Relaxed surfaces of AlIn3O6 (R3)

Miller indices refer to the conventional cell with roughly a = 5.3 Å, c = 14.1 Å. A slab's termination, or an adsorbate's site, needn't be the most stable one. Unless it was free, the lattice is the bulk crystal's, which may come from another functional.

A (0001) slab (3 Al, 9 In and 18 O atoms), relaxed in r2SCAN with the first 10 atoms held:
30
Lattice="5.3265 0 0 -2.6632 4.6129 0 0 0 27.641" pbc="T T F"
In 0 3.075 11.86
O 0.698 1.325 12.795
O -1.865 3.345 12.795
O 1.166 4.555 12.795
In 2.663 1.538 13.519
Al 0 0 14.094
O 1.661 0.182 15.027
O 4.338 1.347 15.027
O 1.991 3.083 15.027
In 0 3.075 15.781
In 0 0 7.806
O 3.368 0.209 8.003
O 1.161 1.591 8.003
O 3.461 2.812 8.003
In 0 3.075 8.879
Al 2.663 1.538 9.211
O 1.942 0.033 10.262
O 4.327 1.665 10.262
O 1.721 2.915 10.262
In 0 0 11.16
In 2.663 1.538 16.573
O 0.783 1.767 17.474
O -1.525 3.051 17.474
O 0.741 4.408 17.474
In 0 0 18.481
Al 0 3.075 18.756
O -0.681 1.634 19.708
O 1.589 3.206 19.708
O -0.908 4.386 19.708
In 2.663 1.538 19.923

A (01-12) slab (3 Al, 9 In and 18 O atoms), relaxed in r2SCAN with the first 10 atoms held:
30
Lattice="5.3265 0 0 0 5.6085 0 0 0 24.4812" pbc="T T F"
O 4.654 4.066 11.028
O 3.362 1.236 11.274
In 2.663 4.692 11.448
In 0 1.957 11.493
O 1.166 0.478 12.431
O 1.675 3.114 12.479
Al 2.663 1.595 13.094
In 0 4.493 13.156
O 3.462 5.423 13.442
O 4.324 2.476 13.454
O 2.023 0.897 7.245
O 0.705 3.697 7.376
In 0.142 1.673 7.662
In 2.567 4.52 7.683
O 4.367 0.046 8.521
O 3.831 3.017 8.469
Al 0.012 4.129 9.212
In 2.704 1.424 9.301
O 0.814 2.355 9.61
O 1.652 5.001 9.612
O 1.995 1.576 14.856
O 0.73 4.34 15.056
In 5.322 2.169 15.385
In 2.71 5.064 15.411
O 4.343 0.574 16.424
O 3.847 3.553 16.388
Al 0.18 4.693 16.776
In 2.555 1.97 17.022
O 1.632 0.087 17.212
O 0.832 3.05 17.296

A (11-26) slab (6 Al, 18 In and 36 O atoms), relaxed in r2SCAN with the first 24 atoms held:
60
Lattice="7.7348 0 0 -3.668 8.4652 0 0 0 24.8529" pbc="T T F"
In 1.568 2.355 10.643
O 2.648 6.406 10.624
O 5.216 0.29 10.69
In 5.486 2.377 10.705
O 3.61 3.303 10.933
Al 3.389 8.172 11.137
O -1.183 4.316 11.175
O -2.563 7.476 11.184
In -0.41 8.201 11.22
O -0.257 1.556 11.393
O 2.648 1.379 12.384
In -2.1 5.793 12.403
O 1.548 3.728 12.45
In 1.818 5.815 12.465
O -0.058 6.741 12.693
O 5.171 2.448 12.944
Al 3.389 3.144 12.897
O 2.884 7.754 12.935
In -0.41 3.174 12.98
O 3.81 4.994 13.153
O -1.02 4.817 14.144
In 1.818 0.788 14.225
In 5.635 0.766 14.163
O -2.12 7.166 14.21
O 0.013 2.72 6.377
O 2.031 0.182 7.124
In 1.37 3.867 7.245
O 4.881 0.583 7.692
In 6.764 1.532 7.675
O 2.307 5.675 7.687
O 3.154 2.969 7.835
Al 3.22 1.209 7.866
In -2.213 7.496 8.695
In 1.639 7.301 8.832
O 6.219 3.074 8.931
O 5.314 5.46 8.89
O 3.61 8.392 9.06
In 3.442 4.676 9.23
O 0.928 3.972 9.395
Al -0.805 4.73 9.471
O -0.234 6.566 9.541
O 2.577 0.883 9.574
O -0.081 1.642 14.398
O 2.861 2.73 14.708
Al -0.236 6.538 14.661
In 3.54 6.547 14.652
O 1.523 5.795 14.858
O 0.197 8.424 15.001
O 5.685 2.043 16.089
In -1.68 4.232 16.091
O 3.4 8.189 16.141
Al -0.21 1.548 16.218
In 2.002 4.149 16.177
O 4.284 5.422 16.308
O 1.574 0.857 16.547
In 3.646 1.641 16.482
O -0.738 6.191 16.452
O 0.129 3.269 16.667
In -2.442 7.277 16.732
O 3.146 3.225 17.602

A (01-15) slab (5 Al, 15 In and 30 O atoms), relaxed in r2SCAN with the first 19 atoms held:
50
Lattice="5.3265 0 0 2.6632 9.0058 0 0 0 26.2539" pbc="T T F"
In 2.663 7.202 11.112
Al 2.663 3.699 11.273
O 1.675 5.335 11.368
O 0.698 0.216 11.877
O 4.324 4.34 11.975
In 2.663 0.774 12.384
In 5.326 6.291 12.569
O 6.493 8.041 12.597
O 1.991 2.879 12.866
O 3.462 7.008 13.227
In 5.326 3.265 13.514
Al 2.663 8.767 13.675
O 4.338 1.397 13.77
O 6.025 5.284 14.279
O 1.661 0.402 14.377
In 2.663 5.842 14.786
In 2.663 2.353 14.972
O 3.829 4.103 15
O 7.317 7.947 15.269
O 3.152 6.946 6.83
O 2.118 3.344 6.99
In 2.416 5.222 7.587
In 2.797 8.713 7.6
O 4.758 1.523 8.15
O 5.948 6.046 8.391
In 2.756 2.224 8.544
O 1.993 0.078 8.576
Al 5.51 7.614 9.125
O 3.357 4.278 9.409
O 7.133 8.241 9.545
In 5.315 4.726 9.943
O 1.182 2.992 10.111
In 5.303 1.304 10.232
O 4.653 6.888 10.506
O 3.4 1.943 10.754
O 6.13 3.038 15.594
In 5.348 8.2 15.895
Al 5.304 4.835 16.122
O 4.3 6.44 16.195
O 3.424 1.369 16.62
O 1.633 5.42 16.749
In 5.362 2.047 17.271
O 0.971 0.179 17.456
O 4.64 3.941 17.624
In 2.541 7.317 17.722
Al 2.517 0.822 18.083
O 6.066 8.327 18.106
In 2.681 4.31 18.337
O 1.911 2.387 18.638
O 2.933 6.063 19.244
